Relaxed structures from a DFT study of Al on Mo's site in free-standing monolayer 2H-MoSe2

They can include metastable forms and reference structures, such as a clean host or a free molecule. Learned potentials proposed many of the starting structures, and made any amorphous part.

A slab (AlMo35Se72, charge -1, net moment 2 μB), relaxed in HSE06:
108
Lattice="19.6876 0 0 -9.8438 17.05 0 0 0 19" pbc="T T F"
Se 9.844 1.892 7.849
Se -1.646 4.802 7.824
Se 1.646 4.802 7.823
Se -3.284 7.596 7.848
Se 3.284 7.596 7.848
Se 13.128 7.573 7.85
Se -4.914 10.415 7.845
Se -1.638 10.427 7.847
Se 1.638 10.427 7.847
Se 4.914 10.415 7.844
Se -6.552 13.237 7.844
Se 6.551 13.237 7.843
Se 9.844 13.226 7.842
Se 0 13.26 7.846
Se -4.881 16.079 7.825
Se -1.633 16.098 7.85
Se 1.633 16.098 7.85
Se 4.882 16.079 7.826
Se 3.261 1.881 7.876
Se 6.56 1.891 7.851
Se 13.127 1.891 7.851
Se 16.426 1.882 7.876
Se 0 1.969 7.887
Se 4.918 4.737 7.851
Se 8.201 4.731 7.853
Se 11.487 4.731 7.853
Se 14.77 4.737 7.851
Se 0 7.605 7.85
Se 6.56 7.573 7.85
Se 9.844 7.57 7.85
Se 8.196 10.405 7.853
Se 11.492 10.405 7.853
Se -3.275 13.253 7.852
Se 3.275 13.254 7.852
Se -8.17 16.077 7.873
Se 8.171 16.077 7.874
Mo 9.844 -0.001 9.5
Mo 4.925 2.845 9.5
Mo 8.204 2.835 9.5
Mo 11.484 2.835 9.5
Mo 14.763 2.844 9.5
Mo -1.66 2.972 9.501
Mo 1.659 2.973 9.5
Mo -3.281 5.711 9.5
Mo 0 5.717 9.5
Mo 3.282 5.71 9.5
Mo 6.558 5.681 9.5
Mo 9.844 5.677 9.5
Mo 13.13 5.681 9.5
Mo -4.921 8.529 9.5
Mo -1.643 8.542 9.5
Mo 1.643 8.542 9.5
Mo 4.921 8.529 9.5
Mo 8.201 8.512 9.5
Mo 11.487 8.512 9.5
Mo 9.844 11.343 9.5
Mo -6.542 11.351 9.5
Mo -3.277 11.36 9.5
Mo 0 11.371 9.5
Mo 3.277 11.361 9.5
Mo 6.542 11.35 9.5
Mo 8.2 14.116 9.499
Mo 11.488 14.116 9.499
Mo -4.911 14.203 9.5
Mo -1.634 14.203 9.5
Mo 1.634 14.203 9.5
Mo 4.91 14.203 9.5
Mo -6.468 16.998 9.499
Mo -3.271 17.039 9.5
Mo 3.271 17.039 9.5
Mo 6.47 16.998 9.5
Al 9.844 17.006 9.497
Se 3.261 1.881 11.123
Se 6.56 1.891 11.149
Se 13.127 1.891 11.149
Se 16.426 1.881 11.125
Se 0 1.971 11.114
Se 4.917 4.737 11.149
Se 8.201 4.731 11.147
Se 11.486 4.731 11.148
Se 14.77 4.737 11.149
Se 6.56 7.573 11.15
Se 9.844 7.57 11.15
Se 8.196 10.405 11.147
Se 11.492 10.405 11.147
Se -3.275 13.253 11.148
Se 3.275 13.253 11.148
Se -8.171 16.079 11.124
Se 8.172 16.077 11.123
Se 9.844 1.892 11.151
Se -1.646 4.802 11.177
Se 1.647 4.802 11.177
Se -3.284 7.596 11.153
Se 0 7.605 11.15
Se 3.284 7.596 11.152
Se 13.127 7.573 11.15
Se -4.915 10.415 11.155
Se -1.638 10.427 11.153
Se 1.638 10.427 11.153
Se 4.915 10.415 11.155
Se -6.552 13.237 11.156
Se 6.552 13.237 11.156
Se 9.844 13.227 11.157
Se 0 13.26 11.154
Se -4.882 16.079 11.174
Se -1.633 16.098 11.151
Se 1.633 16.098 11.151
Se 4.882 16.079 11.174

A slab (AlMo35Se72, charge -1), relaxed in HSE06:
108
Lattice="19.6876 0 0 -9.8438 17.05 0 0 0 19" pbc="T T F"
Se 9.844 1.892 7.849
Se -1.646 4.799 7.824
Se 1.646 4.799 7.823
Se -3.284 7.595 7.847
Se 3.284 7.595 7.847
Se 6.561 7.574 7.85
Se 13.127 7.573 7.85
Se -4.914 10.415 7.845
Se -1.638 10.425 7.846
Se 1.638 10.426 7.847
Se 4.915 10.415 7.845
Se -6.55 13.238 7.844
Se 6.55 13.238 7.844
Se 9.844 13.229 7.842
Se 0 13.259 7.846
Se -4.879 16.079 7.826
Se -1.632 16.097 7.849
Se 1.632 16.097 7.85
Se 4.88 16.079 7.827
Se 3.264 1.882 7.874
Se 6.562 1.891 7.85
Se 13.126 1.89 7.851
Se 16.424 1.882 7.875
Se 0 1.965 7.888
Se 4.918 4.737 7.851
Se 8.202 4.732 7.852
Se 11.486 4.732 7.852
Se 14.77 4.736 7.852
Se 0 7.602 7.851
Se 9.844 7.571 7.85
Se 8.196 10.406 7.853
Se 11.492 10.406 7.853
Se -3.274 13.252 7.851
Se 3.274 13.253 7.851
Se -8.167 16.079 7.876
Se 8.166 16.078 7.876
Mo 4.927 2.843 9.499
Mo 8.204 2.835 9.5
Mo 11.484 2.836 9.5
Mo 14.761 2.843 9.501
Mo -1.665 2.97 9.501
Mo 1.664 2.971 9.5
Mo -3.281 5.71 9.5
Mo 0 5.713 9.5
Mo 3.281 5.709 9.5
Mo 6.559 5.682 9.5
Mo 9.844 5.678 9.5
Mo 13.129 5.682 9.5
Mo -4.921 8.529 9.5
Mo -1.643 8.54 9.5
Mo 1.643 8.54 9.5
Mo 4.921 8.529 9.5
Mo 8.201 8.513 9.5
Mo 11.487 8.513 9.5
Mo 9.844 11.345 9.5
Mo -6.542 11.351 9.5
Mo -3.276 11.36 9.5
Mo 0 11.37 9.5
Mo 3.277 11.36 9.5
Mo 6.542 11.351 9.5
Mo 8.199 14.119 9.5
Mo 11.489 14.119 9.499
Mo -4.908 14.202 9.5
Mo -1.633 14.202 9.5
Mo 1.634 14.202 9.5
Mo 4.908 14.202 9.5
Mo -6.467 17 9.499
Mo -3.269 17.039 9.5
Mo 0 17.048 9.5
Mo 3.268 17.039 9.501
Mo 6.468 17 9.5
Al 9.842 17.01 9.498
Se 3.264 1.882 11.125
Se 6.562 1.891 11.149
Se 13.125 1.891 11.15
Se 16.424 1.882 11.126
Se 0 1.966 11.114
Se 4.918 4.737 11.148
Se 8.202 4.732 11.147
Se 11.486 4.732 11.148
Se 14.769 4.737 11.149
Se 0 7.602 11.149
Se 6.561 7.573 11.15
Se 9.844 7.571 11.149
Se 13.127 7.574 11.15
Se 8.196 10.406 11.147
Se 11.492 10.407 11.147
Se -3.274 13.252 11.148
Se 3.274 13.252 11.149
Se -8.168 16.08 11.121
Se 8.168 16.079 11.123
Se 9.844 1.892 11.151
Se -1.646 4.799 11.177
Se 1.647 4.799 11.177
Se -3.284 7.595 11.153
Se 3.284 7.595 11.152
Se -4.914 10.415 11.155
Se -1.638 10.425 11.153
Se 1.638 10.425 11.153
Se 4.915 10.415 11.155
Se -6.55 13.238 11.156
Se 6.551 13.238 11.156
Se 9.844 13.229 11.158
Se 0 13.258 11.154
Se -4.879 16.079 11.173
Se -1.632 16.097 11.151
Se 1.632 16.097 11.151
Se 4.88 16.079 11.174

A slab (AlMo35Se72, charge -2, net moment 1 μB), relaxed in r2SCAN+rVV10:
108
Lattice="19.822 0 0 -9.911 17.1663 0 0 0 19" pbc="T T F"
Se 3.316 1.914 7.845
Se 6.615 1.903 7.848
Se 9.918 1.903 7.844
Se 13.227 1.899 7.845
Se -1.647 4.83 7.813
Se 1.664 4.808 7.829
Se 4.956 4.777 7.847
Se 8.263 4.766 7.845
Se 11.572 4.763 7.847
Se 14.88 4.762 7.845
Se -3.302 7.644 7.843
Se 3.304 7.645 7.837
Se 6.607 7.63 7.845
Se 9.915 7.628 7.845
Se 13.222 7.626 7.844
Se 0.004 7.65 7.844
Se -4.947 10.49 7.839
Se -1.65 10.497 7.839
Se 1.645 10.495 7.839
Se 4.942 10.483 7.837
Se 8.252 10.486 7.847
Se 11.571 10.486 7.848
Se -6.593 13.338 7.832
Se -0.004 13.348 7.839
Se 3.288 13.338 7.844
Se 6.581 13.322 7.83
Se 9.912 13.337 7.845
Se -3.301 13.35 7.846
Se -4.936 16.207 7.831
Se -1.647 16.206 7.839
Se 1.64 16.204 7.843
Se 4.905 16.178 7.814
Se 16.56 1.883 7.879
Se 0.009 1.957 7.882
Se -8.252 16.209 7.872
Se 8.221 16.181 7.882
Mo 3.382 0.016 9.5
Mo 1.718 2.942 9.5
Mo 4.966 2.867 9.5
Mo 8.269 2.858 9.5
Mo 11.572 2.852 9.5
Mo 14.875 2.856 9.5
Mo -1.641 2.995 9.5
Mo -3.294 5.743 9.5
Mo 0.002 5.75 9.5
Mo 6.611 5.725 9.5
Mo 9.917 5.719 9.5
Mo 13.227 5.719 9.5
Mo 3.301 5.756 9.5
Mo -4.951 8.588 9.5
Mo -1.649 8.599 9.5
Mo 1.655 8.598 9.5
Mo 4.95 8.587 9.5
Mo 8.258 8.578 9.5
Mo 11.571 8.576 9.5
Mo -6.584 11.44 9.5
Mo -3.297 11.441 9.5
Mo -0.003 11.446 9.5
Mo 3.293 11.434 9.5
Mo 6.578 11.429 9.5
Mo 9.91 11.432 9.5
Mo 8.224 14.209 9.5
Mo 11.586 14.229 9.5
Mo -4.951 14.303 9.5
Mo -1.645 14.302 9.5
Mo 1.64 14.296 9.5
Mo 4.933 14.291 9.5
Mo -3.288 17.149 9.5
Mo 3.29 17.148 9.5
Mo 6.498 17.09 9.5
Al -9.887 17.153 9.499
Mo -0.002 17.16 9.5
Se 16.56 1.884 11.122
Se 0.009 1.957 11.118
Se -8.252 16.209 11.128
Se 8.222 16.182 11.118
Se 3.316 1.914 11.154
Se 6.615 1.903 11.152
Se 9.917 1.903 11.156
Se 13.227 1.899 11.155
Se -1.647 4.83 11.187
Se 1.664 4.808 11.17
Se 4.956 4.777 11.152
Se 8.263 4.766 11.154
Se 11.572 4.763 11.152
Se 14.88 4.763 11.154
Se -3.302 7.644 11.157
Se 3.304 7.645 11.162
Se 6.607 7.63 11.155
Se 9.915 7.627 11.154
Se 13.222 7.626 11.156
Se 0.004 7.65 11.156
Se -4.947 10.49 11.16
Se -1.651 10.497 11.16
Se 1.645 10.495 11.16
Se 4.942 10.483 11.163
Se 8.252 10.485 11.153
Se 11.571 10.486 11.152
Se -6.593 13.338 11.168
Se -0.004 13.348 11.161
Se 3.288 13.338 11.156
Se 6.58 13.322 11.17
Se 9.912 13.336 11.156
Se -3.301 13.35 11.153
Se -4.936 16.207 11.169
Se -1.647 16.206 11.16
Se 1.64 16.204 11.157
Se 4.905 16.178 11.187

A slab (AlMo35Se72, charge -2, net moment 3 μB), relaxed in r2SCAN+rVV10:
108
Lattice="19.822 0 0 -9.911 17.1663 0 0 0 19" pbc="T T F"
Se 3.318 1.915 7.848
Se 9.916 1.907 7.845
Se 13.224 1.901 7.844
Se -1.648 4.847 7.797
Se 1.662 4.797 7.836
Se 8.264 4.771 7.846
Se 11.571 4.768 7.847
Se 14.879 4.767 7.844
Se -3.301 7.645 7.842
Se 0.007 7.649 7.845
Se 3.303 7.637 7.839
Se 6.61 7.633 7.845
Se 9.915 7.636 7.848
Se 13.22 7.632 7.843
Se -4.941 10.485 7.842
Se -1.648 10.493 7.838
Se 1.642 10.489 7.838
Se 4.938 10.475 7.842
Se 8.259 10.501 7.845
Se 11.568 10.502 7.845
Se -6.538 13.316 7.799
Se -3.283 13.347 7.845
Se -0.006 13.343 7.838
Se 3.269 13.331 7.84
Se 6.533 13.304 7.801
Se -4.925 16.206 7.837
Se -1.645 16.207 7.839
Se 1.63 16.205 7.841
Se 4.878 16.17 7.8
Se -0.002 1.945 7.877
Se 6.617 1.905 7.851
Se 16.56 1.88 7.887
Se 4.959 4.777 7.851
Se 9.909 13.4 7.888
Se -8.227 16.191 7.878
Se 8.199 16.177 7.882
Al 0.041 0.023 9.499
Mo 3.39 0.017 9.502
Mo 1.71 2.926 9.502
Mo 4.968 2.868 9.503
Mo 8.27 2.863 9.502
Mo 11.57 2.855 9.499
Mo 14.868 2.862 9.498
Mo -1.642 3.036 9.499
Mo -3.292 5.746 9.499
Mo 3.301 5.749 9.502
Mo 6.615 5.729 9.502
Mo 9.917 5.725 9.5
Mo 13.226 5.726 9.499
Mo 0 5.75 9.501
Mo -4.949 8.587 9.5
Mo -1.648 8.597 9.5
Mo 1.657 8.596 9.501
Mo 4.95 8.579 9.501
Mo 8.258 8.592 9.5
Mo 11.572 8.59 9.5
Mo -6.581 11.441 9.5
Mo -3.29 11.439 9.501
Mo -0.003 11.442 9.5
Mo 3.284 11.43 9.499
Mo 6.578 11.432 9.498
Mo 9.913 11.444 9.499
Mo -8.104 14.226 9.5
Mo 8.103 14.225 9.497
Mo -4.931 14.29 9.502
Mo -1.638 14.302 9.501
Mo 1.63 14.294 9.499
Mo 4.91 14.278 9.497
Mo -3.281 17.15 9.503
Mo 3.279 17.146 9.498
Mo 6.46 17.07 9.496
Mo -0.006 17.163 9.501
Se -0.004 1.943 11.123
Se 16.559 1.879 11.108
Se 9.906 13.4 11.11
Se -8.23 16.191 11.123
Se 8.198 16.177 11.111
Se 3.317 1.915 11.158
Se 6.618 1.905 11.155
Se 9.918 1.907 11.157
Se 13.226 1.9 11.152
Se -1.649 4.845 11.202
Se 1.661 4.798 11.167
Se 4.959 4.778 11.154
Se 8.266 4.772 11.157
Se 11.572 4.768 11.152
Se 14.879 4.765 11.152
Se -3.301 7.644 11.158
Se 0.006 7.649 11.157
Se 3.303 7.639 11.164
Se 6.611 7.635 11.157
Se 9.916 7.637 11.152
Se 13.22 7.632 11.156
Se -4.941 10.484 11.159
Se -1.648 10.492 11.163
Se 1.643 10.49 11.163
Se 4.939 10.477 11.157
Se 8.258 10.502 11.153
Se 11.567 10.502 11.154
Se -6.54 13.315 11.203
Se -3.283 13.346 11.158
Se -0.004 13.344 11.163
Se 3.27 13.332 11.157
Se 6.533 13.306 11.193
Se -4.925 16.205 11.169
Se -1.643 16.207 11.164
Se 1.633 16.205 11.157
Se 4.879 16.171 11.193

A slab (AlMo35Se72, charge -2, net moment 1 μB), relaxed in HSE06:
108
Lattice="19.6876 0 0 -9.8438 17.05 0 0 0 19" pbc="T T F"
Se -1.639 4.802 7.818
Se 1.651 4.778 7.837
Se -3.281 7.594 7.85
Se 3.28 7.594 7.845
Se -4.915 10.419 7.847
Se -1.641 10.426 7.846
Se 1.633 10.424 7.847
Se 4.907 10.412 7.845
Se -6.547 13.246 7.837
Se 6.533 13.232 7.838
Se -0.006 13.258 7.846
Se -4.9 16.097 7.837
Se -1.636 16.096 7.846
Se 1.626 16.094 7.85
Se 4.865 16.068 7.818
Se 3.294 1.902 7.855
Se 6.57 1.89 7.855
Se 9.849 1.891 7.851
Se 13.134 1.886 7.853
Se 16.445 1.872 7.889
Se 0.005 1.952 7.888
Se 4.922 4.746 7.854
Se 8.205 4.735 7.853
Se 11.492 4.732 7.855
Se 14.777 4.732 7.853
Se 0.003 7.599 7.851
Se 6.561 7.578 7.852
Se 9.846 7.576 7.853
Se 13.13 7.575 7.851
Se 8.194 10.414 7.854
Se 11.491 10.415 7.855
Se 3.264 13.248 7.851
Se 9.844 13.245 7.854
Se -3.279 13.26 7.854
Se -8.189 16.095 7.876
Se 8.156 16.07 7.888
Mo 3.365 0.015 9.5
Mo 4.934 2.85 9.5
Mo 8.213 2.84 9.5
Mo 11.491 2.833 9.5
Mo 14.769 2.839 9.5
Mo 1.706 2.926 9.5
Mo -1.634 2.984 9.5
Mo -3.275 5.707 9.5
Mo -0.002 5.713 9.5
Mo 3.279 5.719 9.5
Mo 6.565 5.687 9.5
Mo 9.848 5.681 9.5
Mo 13.136 5.682 9.5
Mo -4.92 8.531 9.5
Mo -1.64 8.541 9.5
Mo 1.643 8.54 9.5
Mo 4.915 8.529 9.5
Mo 8.201 8.52 9.5
Mo 11.491 8.517 9.5
Mo -6.54 11.361 9.5
Mo -3.276 11.363 9.5
Mo -0.005 11.369 9.5
Mo 3.269 11.357 9.5
Mo 6.531 11.351 9.5
Mo 9.842 11.352 9.5
Mo 8.166 14.111 9.5
Mo 11.512 14.128 9.5
Mo -4.917 14.205 9.5
Mo -1.635 14.205 9.5
Mo 1.627 14.199 9.5
Mo 4.895 14.196 9.5
Al -9.819 17.035 9.499
Mo -3.264 17.033 9.5
Mo -0.004 17.045 9.5
Mo 3.264 17.032 9.5
Mo 6.443 16.972 9.5
Se 3.294 1.902 11.145
Se 6.57 1.89 11.145
Se 9.849 1.891 11.149
Se 13.134 1.886 11.148
Se 16.445 1.872 11.112
Se 0.005 1.953 11.112
Se 4.922 4.746 11.146
Se 8.205 4.735 11.147
Se 11.492 4.732 11.145
Se 14.777 4.732 11.147
Se 0.003 7.6 11.149
Se 6.561 7.579 11.148
Se 9.846 7.576 11.147
Se 13.13 7.575 11.149
Se 8.193 10.414 11.146
Se 11.491 10.415 11.145
Se 3.264 13.248 11.149
Se 9.844 13.245 11.146
Se -3.279 13.26 11.146
Se -8.19 16.096 11.123
Se 1.626 16.094 11.15
Se 8.156 16.07 11.112
Se -1.639 4.802 11.182
Se 1.651 4.778 11.163
Se -3.281 7.594 11.15
Se 3.28 7.594 11.155
Se -4.914 10.419 11.153
Se -1.641 10.426 11.154
Se 1.633 10.424 11.153
Se 4.907 10.412 11.155
Se -6.547 13.245 11.163
Se 6.533 13.232 11.162
Se -0.006 13.258 11.154
Se -4.9 16.097 11.163
Se -1.636 16.096 11.154
Se 4.865 16.068 11.182

A slab (AlMo35Se72, charge +2, net moment 1 μB), relaxed in rev-vdW-DF2:
108
Lattice="19.8217 0 0 -9.9108 17.1661 0 0 0 19" pbc="T T F"
Se 3.3 1.905 7.829
Se 6.614 1.912 7.824
Se 9.911 1.911 7.819
Se 13.209 1.911 7.824
Se 16.525 1.903 7.829
Se 0.002 1.967 7.85
Se -1.661 4.814 7.803
Se 1.663 4.814 7.803
Se 4.963 4.772 7.824
Se 8.262 4.77 7.825
Se 11.561 4.769 7.826
Se 14.859 4.77 7.824
Se -3.309 7.636 7.825
Se 0 7.64 7.828
Se 3.309 7.637 7.824
Se 6.611 7.627 7.819
Se 9.911 7.627 7.826
Se 13.211 7.627 7.819
Se -4.953 10.482 7.825
Se -1.65 10.491 7.822
Se 1.65 10.491 7.822
Se 4.952 10.482 7.825
Se 8.26 10.483 7.823
Se 11.561 10.483 7.824
Se -6.573 13.32 7.802
Se -3.294 13.346 7.829
Se 0 13.349 7.822
Se 3.294 13.345 7.828
Se 6.572 13.318 7.802
Se 9.911 13.359 7.829
Se -4.911 16.199 7.803
Se -1.642 16.213 7.824
Se 1.643 16.214 7.825
Se 4.91 16.198 7.802
Se -8.208 16.183 7.85
Se 8.207 16.181 7.852
Al 0.002 0 9.493
Mo 6.616 0.001 9.5
Mo 9.911 0.01 9.5
Mo 13.207 0.001 9.5
Mo 4.961 2.864 9.5
Mo 8.264 2.86 9.5
Mo 11.559 2.859 9.5
Mo 14.863 2.862 9.5
Mo -1.69 2.958 9.5
Mo 1.692 2.958 9.499
Mo 0 5.725 9.5
Mo 3.309 5.729 9.5
Mo 6.609 5.727 9.5
Mo 9.911 5.722 9.5
Mo 13.214 5.727 9.5
Mo 16.513 5.727 9.5
Mo -1.656 8.59 9.5
Mo 1.656 8.589 9.5
Mo 4.964 8.578 9.5
Mo 8.255 8.58 9.5
Mo 11.567 8.58 9.5
Mo 14.857 8.577 9.5
Mo -6.605 11.438 9.5
Mo -3.3 11.437 9.5
Mo 0 11.444 9.5
Mo 3.3 11.437 9.5
Mo 6.605 11.436 9.5
Mo 9.91 11.44 9.5
Mo -8.194 14.222 9.499
Mo 8.192 14.221 9.5
Mo -4.953 14.304 9.5
Mo -1.644 14.305 9.5
Mo 1.644 14.305 9.5
Mo 4.952 14.303 9.5
Mo 6.502 17.15 9.499
Mo -6.504 17.152 9.499
Se 0.001 1.964 11.146
Se -8.211 16.185 11.145
Se 8.209 16.182 11.145
Se 3.3 1.905 11.17
Se 6.614 1.912 11.176
Se 9.911 1.911 11.181
Se 13.209 1.911 11.177
Se 16.526 1.903 11.17
Se -1.662 4.813 11.197
Se 1.663 4.813 11.197
Se 4.963 4.772 11.177
Se 8.262 4.77 11.175
Se 11.561 4.769 11.175
Se 14.86 4.77 11.176
Se -3.309 7.636 11.175
Se 0 7.64 11.172
Se 3.309 7.637 11.176
Se 6.611 7.627 11.181
Se 9.911 7.627 11.175
Se 13.211 7.627 11.182
Se -4.953 10.482 11.175
Se -1.65 10.491 11.179
Se 1.65 10.491 11.179
Se 4.952 10.482 11.176
Se 8.26 10.483 11.177
Se 11.561 10.483 11.176
Se -6.573 13.321 11.197
Se -3.294 13.346 11.172
Se 0 13.349 11.179
Se 3.294 13.345 11.172
Se 6.572 13.318 11.198
Se 9.911 13.359 11.17
Se -4.911 16.199 11.197
Se -1.643 16.213 11.176
Se 1.643 16.214 11.176
Se 4.911 16.198 11.197

A slab (AlMo35Se72, charge +1, net moment 2 μB), relaxed in rev-vdW-DF2:
108
Lattice="19.8217 0 0 -9.9108 17.1661 0 0 0 19" pbc="T T F"
Se 3.307 1.915 7.828
Se 6.617 1.91 7.823
Se 9.913 1.909 7.821
Se 13.216 1.909 7.825
Se 16.542 1.894 7.843
Se -1.659 4.823 7.799
Se 1.664 4.812 7.807
Se 4.962 4.773 7.826
Se 8.263 4.769 7.825
Se 11.564 4.767 7.827
Se 14.866 4.767 7.825
Se -3.308 7.638 7.826
Se 0.001 7.643 7.829
Se 3.309 7.639 7.823
Se 6.611 7.627 7.821
Se 9.912 7.625 7.825
Se 13.214 7.626 7.821
Se -4.952 10.485 7.824
Se -1.652 10.494 7.822
Se 1.649 10.492 7.823
Se 4.95 10.481 7.822
Se 8.258 10.482 7.825
Se 11.566 10.48 7.823
Se -6.586 13.328 7.811
Se -3.298 13.348 7.827
Se -0.003 13.35 7.822
Se 3.292 13.343 7.828
Se 6.576 13.319 7.807
Se 9.907 13.344 7.827
Se -4.924 16.206 7.81
Se -1.646 16.213 7.824
Se 1.642 16.212 7.826
Se 4.904 16.191 7.798
Se -0.002 1.977 7.851
Se -8.238 16.2 7.855
Se 8.198 16.18 7.851
Mo 6.617 0.001 9.499
Mo 9.91 0.006 9.499
Al 19.797 0.014 9.501
Mo 4.969 2.863 9.499
Mo 8.266 2.861 9.499
Mo 11.563 2.856 9.499
Mo 14.867 2.86 9.5
Mo -1.67 2.98 9.501
Mo 1.705 2.952 9.5
Mo -3.304 5.729 9.5
Mo -0.002 5.731 9.5
Mo 3.308 5.737 9.499
Mo 6.611 5.726 9.499
Mo 9.913 5.721 9.499
Mo 13.219 5.724 9.499
Mo -1.655 8.592 9.5
Mo 1.657 8.59 9.5
Mo 4.961 8.58 9.499
Mo 8.257 8.578 9.499
Mo 11.566 8.577 9.499
Mo 14.86 8.581 9.499
Mo -6.603 11.435 9.499
Mo -3.302 11.441 9.499
Mo -0.001 11.445 9.5
Mo 3.3 11.436 9.499
Mo 6.597 11.432 9.499
Mo 9.915 11.431 9.499
Mo -8.219 14.24 9.499
Mo 8.208 14.214 9.5
Mo -4.953 14.304 9.499
Mo -1.648 14.305 9.499
Mo 1.643 14.303 9.5
Mo 4.946 14.302 9.5
Mo 6.496 17.122 9.499
Mo -6.531 17.163 9.499
Mo 3.297 17.163 9.5
Se -0.002 1.978 11.15
Se -8.237 16.2 11.144
Se 8.198 16.179 11.149
Se 3.308 1.914 11.171
Se 6.618 1.91 11.175
Se 9.913 1.91 11.177
Se 13.215 1.909 11.174
Se 16.542 1.894 11.157
Se -1.659 4.824 11.202
Se 1.664 4.812 11.192
Se 4.963 4.773 11.172
Se 8.263 4.769 11.173
Se 11.564 4.768 11.171
Se 14.865 4.767 11.174
Se -3.309 7.638 11.173
Se 0.001 7.644 11.171
Se 3.309 7.639 11.176
Se 6.611 7.627 11.176
Se 9.912 7.626 11.173
Se 13.213 7.627 11.177
Se -4.953 10.485 11.174
Se -1.652 10.494 11.177
Se 1.649 10.492 11.176
Se 4.95 10.481 11.176
Se 8.259 10.481 11.172
Se 11.565 10.48 11.175
Se -6.586 13.328 11.187
Se -3.299 13.349 11.171
Se -0.003 13.35 11.177
Se 3.292 13.343 11.171
Se 6.576 13.319 11.192
Se 9.907 13.344 11.171
Se -4.924 16.206 11.188
Se -1.646 16.213 11.174
Se 1.642 16.212 11.173
Se 4.905 16.191 11.201

A slab (AlMo35Se72, net moment 3 μB), relaxed in rev-vdW-DF2:
108
Lattice="19.8217 0 0 -9.9108 17.1661 0 0 0 19" pbc="T T F"
Se 3.3 1.906 7.838
Se 6.612 1.908 7.827
Se 9.911 1.908 7.825
Se 13.21 1.908 7.827
Se 16.522 1.905 7.838
Se -1.66 4.811 7.807
Se 1.661 4.811 7.808
Se 4.958 4.772 7.827
Se 8.26 4.769 7.829
Se 11.562 4.769 7.828
Se 14.864 4.772 7.827
Se -3.306 7.639 7.825
Se 0 7.642 7.829
Se 3.307 7.639 7.825
Se 6.608 7.629 7.825
Se 9.911 7.629 7.829
Se 13.213 7.629 7.825
Se -4.949 10.483 7.825
Se -1.649 10.492 7.824
Se 1.649 10.492 7.824
Se 4.949 10.483 7.825
Se 8.257 10.486 7.827
Se 11.564 10.486 7.827
Se -6.575 13.323 7.808
Se -3.293 13.345 7.829
Se 0 13.348 7.824
Se 3.293 13.345 7.829
Se 6.575 13.323 7.808
Se 9.911 13.355 7.838
Se -4.914 16.199 7.808
Se -1.643 16.21 7.825
Se 1.642 16.21 7.825
Se 4.914 16.198 7.807
Se 0 1.96 7.855
Se -8.213 16.186 7.855
Se 8.214 16.186 7.855
Al -0.001 0 9.499
Mo 9.911 0.002 9.5
Mo 4.964 2.866 9.501
Mo 8.262 2.859 9.5
Mo 11.559 2.859 9.5
Mo 14.858 2.866 9.5
Mo -1.685 2.954 9.5
Mo 1.685 2.954 9.5
Mo -3.305 5.737 9.5
Mo 0 5.734 9.5
Mo 3.305 5.737 9.501
Mo 6.607 5.726 9.501
Mo 9.911 5.722 9.5
Mo 13.214 5.726 9.5
Mo -1.654 8.591 9.5
Mo 1.654 8.591 9.5
Mo 4.957 8.582 9.501
Mo 8.256 8.581 9.501
Mo 11.566 8.581 9.5
Mo 14.864 8.582 9.5
Mo -6.595 11.435 9.5
Mo -3.298 11.438 9.5
Mo 0 11.444 9.5
Mo 3.298 11.438 9.5
Mo 6.595 11.435 9.5
Mo 9.911 11.434 9.5
Mo -8.195 14.23 9.5
Mo 8.195 14.23 9.5
Mo -4.945 14.299 9.5
Mo -1.644 14.303 9.5
Mo 1.644 14.303 9.5
Mo 4.945 14.299 9.5
Mo -6.51 17.149 9.5
Mo 6.51 17.148 9.5
Mo -3.29 17.16 9.5
Mo 3.29 17.16 9.5
Se 0 1.96 11.145
Se -8.214 16.187 11.144
Se 8.214 16.186 11.145
Se 3.3 1.905 11.163
Se 6.612 1.908 11.173
Se 9.911 1.908 11.175
Se 13.21 1.908 11.173
Se 16.522 1.905 11.162
Se -1.66 4.811 11.193
Se 1.66 4.811 11.193
Se 4.958 4.772 11.174
Se 8.26 4.769 11.172
Se 11.562 4.769 11.172
Se 14.864 4.772 11.173
Se -3.306 7.639 11.175
Se 0 7.642 11.171
Se 3.306 7.639 11.176
Se 6.608 7.629 11.176
Se 9.911 7.628 11.172
Se 13.214 7.629 11.175
Se -4.949 10.483 11.175
Se -1.649 10.492 11.176
Se 1.649 10.492 11.176
Se 4.949 10.483 11.175
Se 8.257 10.486 11.173
Se 11.565 10.486 11.173
Se -6.575 13.323 11.193
Se -3.293 13.345 11.171
Se 0 13.349 11.176
Se 3.293 13.345 11.171
Se 6.575 13.323 11.193
Se 9.911 13.355 11.163
Se -4.914 16.198 11.193
Se -1.642 16.21 11.175
Se 1.642 16.21 11.175
Se 4.914 16.199 11.192
